Relaxed structures from a DFT study of C on Si's site next to F on C's site in SiC (P63mc); 4H polytype, on the Si site with 4 C at 1.88 to 1.89 Å and the C site with 4 Si at 1.88 to 1.90 Å

They can include metastable forms, forms that only their symmetry keeps from distorting, and reference structures, such as a clean host or a free molecule. Many lattices were held, and may come from another functional. Learned potentials proposed many of the starting structures, and made any amorphous part.

A supercell with the defect (80 C, 1 F and 79 Si atoms, charge +3), relaxed in r2SCAN:
160
Lattice="-6.1558 10.6622 0 7.6948 -2.6655 -10.0772 -12.3116 -5.3311 0" pbc="T T T"
Si -4.591 -7.979 -10.068
Si -6.135 -5.294 -10.076
Si -3.067 -5.33 -10.073
Si -1.533 -2.664 -10.073
Si -9.198 -0.009 -10.073
Si -6.152 0.003 -10.074
Si -3.075 0.004 -10.075
Si 0.001 -0.001 -10.073
Si 3.082 0.018 -10.071
Si -7.708 2.655 -10.067
Si 1.555 2.656 -10.071
Si -0.032 -5.377 -10.043
Si 1.567 -2.713 -10.041
Si 4.658 -2.467 -10.017
Si -4.673 2.658 -10.044
Si -1.567 2.712 -10.041
Si 0.195 5.265 -10.015
C -3.485 5.094 -9.908
C -3.135 5.298 -8.431
C -6.157 -5.332 -8.19
C -3.082 -5.331 -8.186
C -7.696 -2.666 -8.189
C -4.619 -2.666 -8.188
C -1.542 -2.667 -8.187
C 1.528 -2.664 -8.184
C 4.618 -2.684 -8.205
C -9.237 -0.001 -8.188
C -6.161 -0.004 -8.187
C -3.082 -0.002 -8.188
C -0.001 -0.001 -8.191
C 3.077 -0.002 -8.19
C -10.771 2.669 -8.19
C -7.7 2.662 -8.178
C -4.634 2.651 -8.176
C -1.543 2.654 -8.184
C 1.536 2.665 -8.191
C -6.176 5.323 -8.175
C -0.018 5.343 -8.206
Si -6.159 -3.551 -7.559
Si -3.083 -3.556 -7.564
Si -0.014 -3.556 -7.558
Si -7.695 -0.894 -7.55
Si -4.624 -0.891 -7.564
Si -1.54 -0.888 -7.567
Si 1.535 -0.883 -7.556
Si -3.087 1.766 -7.558
Si 0.002 1.771 -7.556
Si 3.081 1.779 -7.552
Si -4.672 4.411 -7.558
Si -1.572 4.425 -7.623
Si -3.109 7.089 -7.622
Si 0.014 7.118 -7.553
Si -4.618 -6.214 -7.55
Si 4.615 -0.87 -7.545
Si -9.235 1.774 -7.547
Si -6.175 1.759 -7.537
Si -7.72 4.434 -7.537
Si 1.551 4.431 -7.546
C -7.694 -6.223 -5.66
C -9.232 -3.553 -5.658
C -6.161 -3.557 -5.657
C -3.079 -3.554 -5.663
C -10.78 -0.888 -5.666
C -7.698 -0.892 -5.653
C -4.621 -0.886 -5.663
C -1.537 -0.885 -5.67
C 1.54 -0.889 -5.668
C -12.311 1.779 -5.675
C -9.238 1.776 -5.658
C -3.082 1.784 -5.668
C -0.001 1.78 -5.667
C -10.776 4.445 -5.655
C -4.617 4.443 -5.676
C -1.56 4.455 -5.718
C -6.153 7.104 -5.667
C -3.078 7.086 -5.717
C -6.164 1.768 -5.642
C -7.707 4.443 -5.641
Si -4.625 -2.668 -5.085
Si -1.528 -2.668 -5.088
Si -3.077 0.013 -5.088
Si -1.539 2.676 -5.061
Si -3.08 5.331 -5.052
Si -0.009 5.334 -5.057
Si -4.609 7.993 -5.061
Si -1.541 7.988 -5.056
Si -6.153 -5.332 -5.028
Si -10.771 -2.665 -5.039
Si -7.695 -2.664 -5.027
Si -9.237 0.001 -5.035
Si -6.164 -0.012 -5.022
Si 0.007 0.005 -5.048
Si 3.077 0.001 -5.039
Si -10.772 2.666 -5.036
Si -7.704 2.66 -5.024
Si -4.623 2.66 -5.039
Si -9.248 5.334 -5.022
Si -6.163 5.329 -5.04
C -9.232 -5.333 -3.152
C -10.763 -2.663 -3.15
C -12.315 0.001 -3.166
C -3.068 0.017 -3.154
C 0.009 0.004 -3.154
C -13.85 2.666 -3.164
C -1.534 2.675 -3.167
C -3.078 5.332 -3.164
C -7.676 7.997 -3.152
C -4.608 7.992 -3.167
C -7.678 -2.67 -3.126
C -4.602 -2.657 -3.146
C -9.232 -0.002 -3.147
C -6.152 -0.027 -3.107
C -10.774 2.668 -3.149
C -7.701 2.661 -3.135
C -4.616 2.662 -3.148
C -12.306 5.345 -3.128
C -9.255 5.348 -3.107
C -6.159 5.331 -3.149
Si -3.058 -1.765 -2.857
Si -10.76 -4.436 -2.522
Si -7.704 -4.45 -2.514
Si -12.301 -1.769 -2.529
Si -9.225 -1.775 -2.519
Si -6.133 -1.814 -2.48
Si -13.847 0.89 -2.528
Si -10.772 0.889 -2.525
Si -7.698 0.879 -2.509
Si -4.625 0.889 -2.526
Si -1.511 0.909 -2.54
Si -6.16 3.55 -2.523
Si -15.382 3.553 -2.528
Si -12.309 3.556 -2.525
Si -9.242 3.554 -2.509
Si -3.073 3.559 -2.528
Si -7.698 6.21 -2.525
Si -4.612 6.218 -2.528
Si -10.793 6.256 -2.48
Si -6.124 8.898 -2.539
C -10.765 -4.438 -0.626
C -12.292 -1.767 -0.631
C -9.205 -1.775 -0.623
C -13.842 0.895 -0.63
C -10.761 0.895 -0.627
C -7.666 0.857 -0.616
C -4.597 0.852 -0.628
C -1.513 0.905 -0.639
C -15.382 3.554 -0.629
C -12.298 3.573 -0.626
C -9.247 3.593 -0.617
C -6.157 3.551 -0.628
C -3.071 3.555 -0.63
C -13.868 6.208 -0.616
C -4.616 6.219 -0.63
C -7.716 6.253 -0.629
C -6.13 8.899 -0.637
F -8.965 9.051 -0.573
C -5.984 -1.938 -0.513
C -10.826 6.446 -0.514
Si -15.381 0.006 -0.001
Si -12.302 0.01 -0.002
